Relaxed point defects in Sc2GeO5 (C2/c)

Each is one defect in a periodic cell, named by the atoms that it adds and removes. Nearby atoms may have rearranged, and its site needn't be the most stable one. Unless it was free, the lattice is the bulk crystal's, which may come from another functional.

O in place of one Ge atom (Ge11O61Sc24, charge -3, atomic moments summing to 0.9 μB), loosely relaxed in r2SCAN:
96
Lattice="0 10.4912 0 -0.6478 0 10.6346 10.918 0 0.0022" pbc="T T T"
Ge 7.242 1.13 0.467
O 5.757 2.057 0.523
Ge 1.796 6.371 0.476
O 0.314 7.314 0.465
Sc 9.211 6.82 0.647
Sc 10.778 1.491 0.671
Sc 3.695 1.594 0.659
O 1.763 2.121 0.745
Sc 5.28 6.733 0.772
O 7.236 7.364 0.794
O 8.717 1.886 1.039
O 1.582 4.751 1.115
O 3.248 7.143 1.107
O 5.549 4.762 1.229
O 8.937 4.783 1.208
O 0.051 9.996 1.186
O 3.463 10.03 1.215
O 7.085 10.026 1.225
O 3.799 2.866 2.305
O 9.289 8.062 2.323
O 10.73 2.476 2.624
Ge 5.314 3.696 2.644
Sc 7.245 8.525 2.616
Ge -0.138 8.983 2.647
Sc 1.733 3.346 2.688
Sc 8.857 3.269 2.704
O 5.309 7.747 2.664
Sc 3.356 8.623 2.782
O 6.804 2.786 2.932
O 1.334 8.059 2.97
O 1.557 4.878 3.817
O 1.839 1.714 4.078
O 5.112 4.718 4.083
O 9 4.712 4.133
O 7.139 9.953 4.119
O 10.504 9.96 4.098
O 7.355 7.054 4.19
O 3.493 10.074 4.189
O 8.81 2.07 4.464
O 3.385 7.342 4.489
Sc -0.126 1.487 4.641
Sc 6.866 1.522 4.641
Sc 1.43 6.576 4.591
Sc 5.289 6.682 4.566
O 4.892 1.939 4.656
O 10.299 7.219 4.768
Ge 8.808 6.307 4.859
Ge 3.272 1.27 5.019
O 5.451 8.392 5.822
Ge 6.933 9.327 5.789
Sc 3.38 8.918 5.943
Sc 8.879 3.594 5.988
Sc 4.898 3.687 6.001
Sc 10.47 8.945 6.013
O 3.093 2.857 6.146
O 6.872 3.054 6.093
O 1.455 8.277 6.142
O -0.223 2.835 6.153
O 8.395 8.556 6.385
O 6.725 0.418 6.536
O 5.163 5.713 6.537
O 8.609 5.702 6.537
O -0.264 0.352 6.555
O 3.165 0.356 6.603
O 0.765 5.626 6.58
O 2.126 5.612 6.596
O 3.534 7.751 7.714
Ge -0.455 1.654 7.767
O 8.825 2.396 7.77
Sc 6.859 1.936 7.92
Sc 3.04 1.954 7.969
O 4.974 2.818 8.011
Ge 4.978 6.761 7.958
Sc 1.485 7.232 7.969
Sc 8.524 7.18 8.016
O -0.486 7.997 7.985
O 6.468 7.674 8.288
O 1.057 2.379 8.371
O 10.224 0.573 9.316
O 6.741 0.468 9.436
O 8.64 5.722 9.427
O 1.381 5.771 9.422
O 4.754 5.78 9.428
O 3.279 0.495 9.454
O 1.567 8.677 9.525
O 6.994 3.383 9.562
O 3.057 3.167 9.843
O 8.501 8.394 9.826
Sc -0.492 9.117 9.821
Sc 1.099 3.7 9.945
Sc 4.967 3.796 9.891
Sc 6.544 8.93 9.978
O 9.97 3.254 10.111
Ge 8.459 4.124 10.176
O 4.516 8.466 10.174
Ge 3.03 9.405 10.179

O in place of one Ge atom (Ge11O61Sc24, charge -5, atomic moments summing to 0.9 μB), loosely relaxed in r2SCAN:
96
Lattice="0 10.4912 0 -0.6478 0 10.6346 10.918 0 0.0022" pbc="T T T"
O 0.248 7.233 0.445
Ge 7.245 1.102 0.454
O 5.756 2.036 0.489
Sc 3.694 1.534 0.647
Sc 10.752 1.376 0.721
Ge 1.802 6.444 0.74
Sc 5.3 6.777 0.689
Sc 9.199 6.807 0.718
O 3.344 7.441 0.669
O 7.2 7.41 0.719
O 1.772 2.11 0.78
O 8.685 1.9 1.048
O 0.023 10.031 1.025
O 1.696 4.706 1.209
O 8.895 4.731 1.151
O 5.472 4.763 1.208
O 3.511 10.034 1.228
O 7.109 10.003 1.203
O 3.804 2.799 2.349
O 10.721 2.516 2.646
Sc 1.721 3.261 2.631
O 1.905 6.865 2.552
Sc 7.222 8.468 2.628
Sc 8.818 3.285 2.668
Ge 5.265 3.746 2.657
O 8.889 7.257 2.692
O 5.313 7.607 2.658
Sc 3.242 8.507 2.72
O 6.738 2.805 2.937
O 1.401 8.719 3.463
O 8.831 4.816 3.999
O 1.655 4.695 4.13
O 5.077 4.763 4.103
O 3.725 10.009 4.143
O 6.994 10.031 4.074
O 1.858 1.765 4.181
O 10.072 10.095 4.331
O 8.755 2.2 4.501
Ge 8.814 6.537 4.469
Sc 1.401 6.914 4.533
Sc -0.257 1.37 4.561
Sc 6.846 1.558 4.649
Sc 5.272 6.756 4.643
O 7.236 7.422 4.551
O 3.421 7.387 4.673
Ge 3.341 1.089 4.83
O 4.797 2.085 4.804
O 10.343 7.232 4.955
Ge 6.936 9.328 5.736
O -0.093 3.283 5.842
Ge 1.427 4.162 5.81
Sc 8.804 3.839 5.905
O 5.404 8.489 5.978
Sc 3.363 8.944 6.031
Sc 10.407 9.095 5.965
O 6.852 3.167 6.103
Sc 4.914 3.774 6.066
O 1.443 8.435 6.192
O 8.551 5.826 6.314
O 2.886 3.355 6.418
O 3.151 0.52 6.527
O 6.702 0.489 6.474
O -0.13 0.594 6.575
O 1.351 5.744 6.558
O 5.156 5.732 6.563
O 8.391 8.822 6.578
O 8.911 2.525 7.603
O 3.465 7.682 7.719
Sc 6.901 1.948 7.871
Sc 8.549 7.161 7.918
Ge 10.415 1.621 7.95
O 4.948 2.755 7.969
Ge 4.964 6.796 7.977
Sc 1.365 7.211 7.979
O 10.4 7.923 7.98
Sc 3.003 1.922 8.053
O 0.999 2.517 8.301
O 6.48 7.635 8.288
O 10.082 0.58 9.327
O 6.778 0.509 9.402
O 4.764 5.742 9.406
O 8.601 5.716 9.379
O 1.494 8.83 9.388
O 3.205 0.46 9.458
O 6.996 3.375 9.496
O 1.34 5.803 9.581
O 3.047 3.145 9.834
O 8.487 8.357 9.842
Sc 4.965 3.771 9.882
Sc 6.593 8.938 9.922
Sc 1.09 3.783 9.992
O 4.571 8.547 10.045
Sc -0.521 9.082 9.972
O 9.981 3.252 10.068
Ge 8.469 4.128 10.114
Ge 2.975 9.293 10.216

Sc in place of one O atom (Ge12O59Sc25, charge +1), loosely relaxed in r2SCAN:
96
Lattice="0 10.4912 0 -0.6478 0 10.6346 10.918 0 0.0022" pbc="T T T"
Ge 7.282 1.107 0.445
O 5.776 2.004 0.51
Ge 1.779 6.308 0.455
Sc 9.199 6.793 0.646
O 0.309 7.244 0.572
Sc 3.763 1.466 0.7
Sc 5.311 6.676 0.718
Sc 10.796 1.356 0.794
O 7.243 7.351 0.764
O 1.802 2.026 0.911
O 8.739 1.871 1.066
O 8.858 4.776 1.102
O 3.266 7.015 1.074
O 1.654 4.73 1.238
O 5.535 4.703 1.183
O 3.508 9.928 1.203
O 7.099 10.004 1.188
O 0.026 9.885 1.311
O 3.835 2.788 2.341
O 9.262 7.93 2.385
Sc 8.863 3.323 2.642
Ge 5.314 3.713 2.638
O 5.321 7.668 2.649
Sc 7.22 8.528 2.583
O -0.163 2.497 2.681
Sc 1.795 3.285 2.679
Sc 3.382 8.474 2.704
Ge -0.16 8.841 2.737
O 6.817 2.821 2.963
O 1.366 7.973 3.01
O 8.992 4.912 3.972
O 5.09 4.725 4.082
O 3.552 9.957 4.108
O 7.131 10.007 4.077
O 10.507 9.96 4.104
O 1.858 1.779 4.188
O 1.674 4.738 4.168
O 7.376 7.222 4.301
Sc -0.181 1.399 4.566
Sc 6.835 1.529 4.609
O 8.84 2.196 4.554
Sc 5.343 6.69 4.583
O 3.411 7.311 4.553
Sc 1.467 6.711 4.696
O 10.4 7.404 4.742
Ge 3.322 1.058 4.842
O 4.796 2.006 4.766
Ge 8.911 6.502 4.753
Ge 1.177 3.841 5.722
Sc 8.529 3.855 5.756
O 5.49 8.438 5.85
Ge 6.976 9.37 5.752
Sc 4.811 3.741 6.02
Sc 3.461 8.913 5.983
O 6.763 3.086 6.066
Sc 10.537 9.108 6.105
O 1.509 8.312 6.154
O 2.823 3.372 6.397
O 8.465 8.722 6.439
O 3.147 0.46 6.523
O 6.757 0.482 6.484
O -0.077 0.591 6.485
O 5.261 5.698 6.523
O 8.828 5.873 6.456
O 0.976 5.574 6.643
O 9.038 3.472 7.57
O 3.53 7.612 7.643
Sc 6.87 1.959 7.882
Sc 1.507 7.206 7.92
Sc 2.904 1.971 7.985
O 4.91 2.7 7.956
Sc -0.429 4.691 7.974
Ge 5.018 6.707 7.963
Sc 8.528 7.312 7.994
O -0.427 7.998 7.991
Ge 10.041 1.431 8.055
O 0.742 2.788 8.225
O 6.496 7.622 8.302
O 8.941 5.637 9.295
O 3.116 0.442 9.412
O 6.797 0.485 9.403
O 1.093 5.61 9.384
O 4.735 5.702 9.398
O 6.99 3.37 9.486
O -0.286 0.451 9.589
O 1.612 8.447 9.605
O 8.536 8.36 9.834
O 3.031 3.033 9.852
Sc 4.947 3.718 9.875
Sc 6.556 8.93 9.961
Sc -0.405 9 9.959
Ge 8.46 4.083 10.11
O 4.534 8.424 10.098
Ge 3.035 9.335 10.148
O 9.969 3.193 10.187
Sc 1.126 3.517 10.163

Sc in place of one O atom (Ge12O59Sc25, charge +3), loosely relaxed in r2SCAN:
96
Lattice="0 10.4912 0 -0.6478 0 10.6346 10.918 0 0.0022" pbc="T T T"
Ge 7.305 1.131 0.438
O 5.802 2.026 0.498
Ge 1.748 6.365 0.472
O 0.287 7.321 0.526
Sc 3.791 1.483 0.704
Sc 5.303 6.705 0.728
Sc 9.185 6.817 0.667
Sc 10.791 1.456 0.763
O 7.238 7.378 0.774
O 1.801 2.056 0.869
O 8.746 2.066 0.905
O 3.249 7.085 1.021
O 5.566 4.724 1.194
O 8.897 4.807 1.174
O 0.042 9.971 1.216
O 3.484 9.961 1.211
O 7.206 10.045 1.219
O 1.665 4.787 1.269
O 3.832 2.809 2.34
O 9.283 7.987 2.359
O 10.747 2.48 2.646
Ge 5.325 3.719 2.636
Sc 7.237 8.52 2.614
Ge -0.134 8.894 2.634
Sc 1.816 3.314 2.696
Sc 8.832 3.326 2.674
O 5.317 7.686 2.66
Sc 3.383 8.498 2.708
O 6.815 2.792 2.955
O 1.339 7.97 2.975
O 5.085 4.717 4.083
O 9.001 4.793 4.092
O 10.55 9.927 4.081
O 3.525 9.97 4.112
O 7.126 9.973 4.106
O 1.854 1.804 4.194
O 1.619 4.731 4.205
O 7.384 7.099 4.301
Sc -0.161 1.367 4.46
O 8.849 2.109 4.503
O 3.377 7.316 4.543
Sc 6.815 1.492 4.602
Sc 5.321 6.687 4.579
Sc 1.431 6.725 4.667
O 4.805 1.996 4.789
O 10.344 7.306 4.827
Ge 3.317 1.07 4.85
Ge 8.874 6.379 4.88
Sc 8.655 3.646 5.799
Ge 1.183 3.848 5.771
O 5.458 8.432 5.85
Ge 6.952 9.343 5.779
Sc 4.843 3.768 6.002
Sc 3.429 8.91 5.973
O 6.826 3.088 6.066
O 1.46 8.307 6.145
Sc 10.47 9.021 6.077
O 2.846 3.387 6.395
O 8.418 8.58 6.407
O 3.109 0.465 6.526
O 6.832 0.465 6.508
O -0.248 0.609 6.506
O 5.248 5.712 6.531
O 8.893 5.652 6.596
O 0.935 5.541 6.732
O 9.159 2.797 7.61
O 3.5 7.631 7.649
Sc 6.826 1.959 7.893
O 4.944 2.723 7.946
Sc 1.498 7.228 7.926
Ge -0.456 1.598 7.961
Sc 3.035 1.97 7.993
Ge 4.986 6.722 7.965
Sc 8.461 7.257 8.03
O -0.477 7.978 7.98
Sc -0.488 4.767 8.054
O 0.904 2.748 8.243
O 6.463 7.642 8.311
O 8.916 5.573 9.301
O 3.105 0.469 9.424
O 6.837 0.505 9.399
O 10.24 0.565 9.374
O 7.017 3.458 9.409
O 1.037 5.641 9.394
O 4.699 5.736 9.413
O 1.555 8.553 9.555
O 8.511 8.341 9.813
O 3.085 3.073 9.858
Sc 4.988 3.773 9.893
Sc -0.477 9.03 9.874
Sc 6.536 8.95 9.973
O 10.051 3.278 10.099
O 4.521 8.468 10.118
Sc 1.224 3.602 10.205
Ge 8.454 4.028 10.228
Ge 3.008 9.355 10.161

Sc in place of one O atom (Ge12O59Sc25, charge +5), loosely relaxed in r2SCAN:
96
Lattice="0 10.4912 0 -0.6478 0 10.6346 10.918 0 0.0022" pbc="T T T"
Ge 1.729 6.372 0.442
Ge 7.33 1.128 0.475
O 0.26 7.309 0.475
O 5.838 2.04 0.565
Sc 9.148 6.8 0.643
Sc 3.834 1.475 0.739
Sc 10.817 1.451 0.697
Sc 5.274 6.694 0.736
O 1.822 2.077 0.842
O 7.206 7.361 0.771
O 8.787 2.077 0.904
O 3.212 7.134 0.978
O 5.512 4.713 1.237
O 1.666 4.778 1.222
O 8.924 4.788 1.216
O 0.015 9.982 1.158
O 3.456 9.967 1.204
O 7.201 10.045 1.244
O 9.256 7.973 2.329
O 3.803 2.761 2.433
Sc 1.798 3.322 2.605
O 5.268 7.722 2.647
Sc 7.215 8.509 2.604
Ge 10.74 8.892 2.559
O -0.108 2.42 2.651
Sc 8.841 3.312 2.692
Ge 5.304 3.709 2.682
Sc 3.35 8.552 2.687
O 1.306 7.978 2.883
O 6.816 2.812 3.016
O 10.537 9.881 4.036
O 5.071 4.712 4.133
O 1.754 4.804 4.122
O 9.045 4.792 4.096
O 7.107 9.964 4.103
O 3.162 10.128 4.095
O 7.339 7.07 4.264
Sc -0.221 1.282 4.419
O 8.88 2.102 4.513
Sc 1.38 6.819 4.542
O 3.331 7.389 4.503
Sc 6.812 1.455 4.616
Sc 5.279 6.715 4.557
O 1.74 2.254 4.727
O 10.308 7.29 4.807
O 4.785 2.012 4.867
Ge 8.828 6.383 4.88
Ge 3.261 1.162 4.968
Ge 1.757 3.985 5.68
Sc 8.63 3.685 5.782
O 5.38 8.486 5.782
Ge 6.921 9.316 5.773
Sc 3.363 8.92 5.967
O 6.884 3.014 6.115
Sc 5.045 3.817 6.072
O 1.411 8.22 6.127
Sc 10.419 8.97 6.068
O -0.24 0.564 6.446
O 8.382 8.516 6.361
O 6.852 0.427 6.518
O 5.331 5.77 6.533
O 3.097 0.475 6.601
O 3.109 3.576 6.648
O 0.727 5.137 6.565
O 8.8 5.654 6.595
O 9.397 2.873 7.478
O 3.455 7.585 7.607
Ge -0.345 1.554 7.906
Sc 6.843 1.87 7.94
Sc 1.467 7.228 7.948
O 5.032 2.678 8.021
Ge 4.97 6.739 7.979
Sc 8.391 7.242 8.023
O 10.407 7.92 7.959
Sc 3.144 1.922 8.1
Sc 10.321 4.712 8.137
O 1.042 2.652 8.166
O 6.416 7.716 8.28
O 10.236 0.571 9.327
O 1.033 5.633 9.349
O 8.842 5.568 9.33
O 6.851 0.482 9.446
O 7.069 3.4 9.411
O 4.721 5.724 9.413
O 3.165 0.452 9.474
O 1.531 8.589 9.481
O 8.476 8.333 9.797
Sc -0.525 9.019 9.834
O 3.146 3.063 9.91
Sc 5.048 3.775 9.931
O 10.079 3.323 9.998
Sc 6.506 8.946 9.989
Sc 1.286 3.597 10.133
O 4.491 8.434 10.099
Ge 2.989 9.326 10.17
Ge 8.451 4.003 10.28

Sc in place of one O atom (Ge12O59Sc25, charge -1), loosely relaxed in r2SCAN:
96
Lattice="0 10.4912 0 -0.6478 0 10.6346 10.918 0 0.0022" pbc="T T T"
Ge 7.591 1.092 0.463
O 5.989 1.958 0.488
Ge 1.763 6.354 0.461
O 0.216 7.218 0.458
Sc 3.892 1.536 0.677
Sc 9.142 6.581 0.686
Sc 5.256 6.682 0.716
O 7.246 7.298 0.693
Sc -0.034 1.419 0.882
O 1.894 2.097 0.857
O 9.035 4.608 0.929
O 3.222 7.067 1.14
O 7.008 9.969 1.052
O 1.58 4.771 1.218
O 5.59 4.75 1.173
O 3.507 9.988 1.204
O 0.107 9.892 1.293
O 8.839 1.666 1.617
O 3.926 2.828 2.324
O 9.268 7.948 2.32
Sc 7.223 8.572 2.472
Sc 8.989 3.419 2.638
Ge 5.367 3.792 2.641
O 5.308 7.731 2.596
O -0.026 2.595 2.698
Sc 1.878 3.356 2.661
Sc 3.365 8.539 2.709
Ge 10.747 8.868 2.719
O 6.913 3.031 2.967
O 1.343 7.986 2.969
O 7.165 10.072 3.948
O 5.036 4.836 4.032
O 9.109 4.969 4.008
O 1.658 4.764 4.141
O 3.576 10.016 4.106
O 10.516 10.008 4.066
O 1.928 1.804 4.16
O 7.355 7.244 4.164
Sc -0.106 1.457 4.536
Sc 6.99 1.654 4.486
O 3.408 7.392 4.534
O 8.963 2.318 4.59
Sc 5.34 6.789 4.556
O 4.899 2.057 4.718
Ge 8.865 6.561 4.732
Sc 1.471 6.741 4.701
Ge 3.404 1.134 4.833
O 10.37 7.444 4.768
Ge 6.988 9.48 5.639
Ge 1.211 3.976 5.82
O 5.507 8.549 5.79
Sc 4.853 3.829 5.936
Sc 8.747 3.92 5.905
O 6.869 3.256 5.966
Sc 3.442 8.965 5.993
O 1.487 8.421 6.142
Sc 10.513 9.169 6.097
O 6.908 0.638 6.276
O 2.902 3.369 6.294
O 8.429 8.751 6.346
O -0.244 0.668 6.436
O 8.582 5.937 6.396
O 3.232 0.516 6.51
O 1.265 5.694 6.52
O 5.208 5.771 6.457
O 3.502 7.641 7.624
Sc 6.811 2.09 7.709
O 8.906 3.247 7.785
O 4.973 2.894 7.895
Ge 4.96 6.69 7.949
Sc 1.437 7.142 7.893
Sc 8.499 7.314 7.912
Sc 3.073 2.022 7.987
O -0.473 8.044 7.973
Sc 10.361 1.779 8.09
O 1.18 2.669 8.265
O 6.462 7.568 8.27
O 6.271 0.131 8.802
Ge 8.193 0.298 9.12
O 8.681 5.804 9.316
O 3.161 0.479 9.407
O 1.355 5.707 9.442
O 4.74 5.691 9.393
O 7.064 3.252 9.533
O -0.423 0.463 9.623
O 1.563 8.531 9.573
O 8.429 8.926 9.554
Ge 8.625 4.062 9.721
O 3.184 3.089 9.916
Sc 5.093 3.725 9.925
Sc 6.286 8.916 9.857
Sc 1.223 3.646 10.034
Sc -0.39 9.011 9.953
O 10.055 3.064 10.084
O 4.375 8.349 10.091
Ge 2.968 9.394 10.153

Sc in place of one O atom (Ge12O59Sc25, charge -3), loosely relaxed in r2SCAN:
96
Lattice="0 10.4912 0 -0.6478 0 10.6346 10.918 0 0.0022" pbc="T T T"
Ge 7.28 1.143 0.366
Ge 1.813 6.427 0.467
O 0.385 7.429 0.546
Sc 10.692 1.562 0.593
Sc 9.322 6.615 0.627
Sc 3.691 1.473 0.736
O 5.671 1.848 0.707
Sc 5.369 6.658 0.714
O 7.296 7.273 0.768
O 1.731 2.12 0.858
O 3.328 7.102 1.065
O 0.17 10.065 1.149
O 8.745 1.711 1.24
O 5.541 4.685 1.223
O 3.494 9.924 1.207
O 7.144 9.978 1.156
O 1.696 4.859 1.288
O 9.367 5.032 1.722
O 9.338 8.086 2.243
O 3.767 2.832 2.347
Sc 7.335 8.505 2.53
Ge -0.067 8.946 2.52
O 5.371 7.657 2.647
O -0.148 2.523 2.681
Sc 1.739 3.341 2.677
Sc 8.905 3.399 2.671
Ge 5.295 3.663 2.661
Sc 3.438 8.469 2.715
O 6.824 2.844 2.988
O 1.4 8.028 2.977
O 10.589 9.946 3.986
O 1.879 1.734 4.11
O 5.055 4.711 4.077
O 3.587 9.948 4.131
O 7.14 9.936 4.063
O 1.643 4.748 4.178
O 7.438 7.059 4.239
O 8.941 4.653 4.312
Sc -0.165 1.388 4.485
Sc 5.38 6.655 4.547
O 3.425 7.29 4.525
Sc 6.861 1.493 4.577
O 8.85 2.047 4.617
O 4.796 1.988 4.69
Sc 1.442 6.707 4.674
O 10.365 7.284 4.723
Ge 3.318 1.065 4.855
Ge 8.914 6.318 4.868
Ge 6.949 9.331 5.742
Ge 1.168 3.862 5.798
O 5.496 8.342 5.826
O 6.745 2.944 6.027
Sc 4.86 3.704 6.013
Sc 3.468 8.884 5.977
Sc 10.512 9.071 5.993
Sc 8.614 3.593 6.06
O 1.522 8.315 6.092
O 2.883 3.331 6.291
O 6.537 0.393 6.45
O -0.155 0.531 6.407
O 8.455 8.663 6.353
O 3.13 0.466 6.534
O 5.28 5.662 6.508
O 1.019 5.586 6.641
O 8.909 5.776 6.588
O 3.54 7.557 7.625
Ge 9.686 1.482 7.669
Sc 6.799 1.867 7.925
Sc 1.462 7.188 7.9
O -0.387 8.161 7.904
Sc 2.878 2.09 8.017
O 4.877 2.808 7.976
O 8.152 3.784 8.048
Ge 5.039 6.648 7.965
Sc 8.628 7.304 8.029
Sc 10.35 4.453 8.112
O 1.08 3.103 8.258
O 6.53 7.541 8.303
O 10.258 0.645 9.31
O 9.377 5.901 9.258
O 6.643 0.303 9.354
O 3.096 0.487 9.43
O 4.765 5.645 9.41
O 1.309 5.726 9.443
O 1.611 8.574 9.515
Ge 8.106 4.247 9.85
O 8.575 8.461 9.773
Sc -0.444 9.162 9.824
O 6.837 2.699 9.864
O 3.085 3.047 9.962
O 9.906 3.389 10.023
Sc 4.986 3.635 9.961
Sc 6.601 8.868 9.979
O 4.535 8.412 10.09
Ge 3.055 9.358 10.141
Sc 1.189 3.67 10.174

Sc in place of one O atom (Ge12O59Sc25, charge +2, atomic moments summing to 0.7 μB), loosely relaxed in r2SCAN:
96
Lattice="0 10.4912 0 -0.6478 0 10.6346 10.918 0 0.0022" pbc="T T T"
Ge 1.769 6.331 0.449
Ge 7.286 1.104 0.454
O 5.786 2.01 0.502
O 0.299 7.268 0.553
Sc 3.767 1.477 0.701
Sc 5.304 6.683 0.73
Sc 9.196 6.805 0.67
Sc 10.789 1.397 0.784
O 7.242 7.352 0.778
O 1.798 2.045 0.888
O 8.735 1.935 1.016
O 8.876 4.784 1.118
O 3.258 7.037 1.057
O 5.552 4.707 1.191
O 1.65 4.751 1.231
O 3.497 9.942 1.211
O 7.13 10.007 1.208
O 0.034 9.919 1.279
O 3.832 2.796 2.341
O 9.273 7.955 2.383
Sc 8.846 3.323 2.65
Ge 5.315 3.713 2.642
Sc 7.224 8.517 2.604
O 10.75 2.501 2.669
Sc 1.802 3.304 2.673
O 5.318 7.669 2.662
Sc 3.379 8.482 2.71
Ge -0.148 8.87 2.704
O 6.812 2.809 2.967
O 1.351 7.972 3.003
O 8.987 4.874 4.017
O 5.088 4.719 4.088
O 3.54 9.964 4.109
O 7.133 9.991 4.088
O 10.53 9.953 4.105
O 1.857 1.796 4.183
O 1.668 4.745 4.169
O 7.381 7.175 4.325
Sc -0.174 1.401 4.517
O 8.836 2.164 4.521
Sc 6.823 1.508 4.608
Sc 5.328 6.688 4.588
O 3.395 7.317 4.556
Sc 1.451 6.72 4.692
Ge 3.318 1.066 4.842
O 4.801 2 4.776
Ge 8.904 6.457 4.818
O 10.377 7.376 4.797
Ge 1.194 3.838 5.72
Sc 8.566 3.767 5.754
Ge 6.967 9.348 5.758
O 5.474 8.433 5.85
Sc 4.822 3.754 6.01
Sc 3.448 8.918 5.979
O 6.785 3.076 6.089
Sc 10.509 9.092 6.106
O 1.487 8.33 6.158
O 2.84 3.379 6.393
O 8.448 8.66 6.427
O 3.123 0.466 6.52
O 6.783 0.462 6.492
O -0.18 0.639 6.495
O 5.254 5.702 6.532
O 8.884 5.767 6.528
O 0.966 5.578 6.66
O 9.237 3.195 7.514
O 3.521 7.625 7.648
Sc 6.782 1.928 7.893
Sc 1.511 7.227 7.921
Ge 10.247 1.574 8.023
Sc 2.942 1.966 7.989
O 4.904 2.699 7.959
Sc -0.467 4.784 7.951
Ge 5.002 6.71 7.97
Sc 8.496 7.302 8.015
O -0.448 7.989 7.99
O 0.83 2.717 8.231
O 6.48 7.628 8.309
O 8.934 5.595 9.267
O 3.108 0.45 9.419
O 6.814 0.479 9.412
O 7.01 3.4 9.427
O 1.065 5.624 9.371
O 4.718 5.712 9.409
O -0.42 0.495 9.522
O 1.588 8.485 9.594
O 8.525 8.342 9.834
O 3.049 3.055 9.858
Sc 4.96 3.738 9.889
Sc -0.434 9.01 9.932
Sc 6.543 8.926 9.977
O 9.989 3.196 10.136
Ge 8.46 4.063 10.146
O 4.526 8.435 10.112
Sc 1.154 3.554 10.161
Ge 3.025 9.342 10.16

Sc in place of one O atom (Ge12O59Sc25, charge +4, atomic moments summing to 0.7 μB), loosely relaxed in r2SCAN:
96
Lattice="0 10.4912 0 -0.6478 0 10.6346 10.918 0 0.0022" pbc="T T T"
Ge 7.317 1.129 0.456
O 5.82 2.034 0.525
Ge 1.729 6.367 0.482
O 0.271 7.327 0.512
Sc 3.81 1.476 0.714
Sc 10.803 1.454 0.728
Sc 5.287 6.696 0.73
Sc 9.163 6.812 0.653
O 7.22 7.37 0.773
O 1.809 2.064 0.857
O 8.765 2.08 0.889
O 3.229 7.109 0.997
O 5.551 4.716 1.206
O 8.902 4.797 1.189
O 0.035 9.979 1.188
O 3.467 9.961 1.214
O 7.205 10.047 1.234
O 1.672 4.781 1.271
O 9.269 7.982 2.345
O 3.829 2.783 2.371
O -0.155 2.452 2.634
Ge 5.326 3.705 2.645
Sc 7.227 8.514 2.609
Ge -0.148 8.884 2.591
Sc 1.811 3.289 2.671
Sc 8.843 3.328 2.684
O 5.297 7.689 2.655
Sc 3.373 8.506 2.7
O 1.324 7.956 2.937
O 6.828 2.795 2.977
O 5.087 4.705 4.094
O 9.023 4.805 4.1
O 10.555 9.902 4.053
O 3.42 9.998 4.107
O 7.136 9.968 4.103
O 1.607 4.73 4.21
O 7.364 7.091 4.286
Sc -0.178 1.319 4.425
O 1.83 1.938 4.359
O 8.873 2.126 4.519
O 3.355 7.321 4.53
Sc 6.826 1.471 4.604
Sc 5.304 6.689 4.566
Sc 1.406 6.769 4.627
O 4.815 1.984 4.811
O 10.328 7.31 4.82
Ge 3.311 1.087 4.878
Ge 8.854 6.395 4.884
Sc 8.605 3.684 5.791
Ge 1.411 3.937 5.815
O 5.43 8.441 5.818
Ge 6.939 9.324 5.769
Sc 4.926 3.78 6.012
Sc 3.409 8.905 5.973
O 6.834 3.044 6.101
O 1.44 8.277 6.141
Sc 10.453 9.006 6.076
O 8.406 8.556 6.385
O 6.835 0.438 6.51
O 3.116 0.461 6.546
O -0.248 0.606 6.471
O 2.962 3.446 6.483
O 5.284 5.724 6.53
O 8.854 5.669 6.603
O 0.868 5.465 6.728
O 9.344 2.917 7.514
O 3.479 7.6 7.634
Ge -0.393 1.605 7.924
Sc 6.784 1.897 7.917
Sc 1.485 7.224 7.94
Sc 3.077 1.929 8.039
O 4.964 2.702 7.975
Ge 4.979 6.721 7.967
Sc 8.419 7.272 8.03
O 10.422 7.95 7.975
Sc 10.336 4.789 8.13
O 0.998 2.71 8.189
O 6.433 7.681 8.295
O 10.235 0.587 9.335
O 8.852 5.589 9.329
O 3.136 0.456 9.447
O 6.832 0.489 9.423
O 7.043 3.424 9.387
O 1.02 5.645 9.398
O 4.711 5.727 9.411
O 1.538 8.582 9.517
O 8.492 8.35 9.808
O 3.11 3.068 9.88
Sc 5.012 3.772 9.905
Sc -0.498 9.032 9.853
O 10.068 3.313 10.039
Sc 6.513 8.948 9.985
O 4.503 8.45 10.116
Sc 1.251 3.61 10.18
Ge 2.995 9.339 10.173
Ge 8.444 4.006 10.253
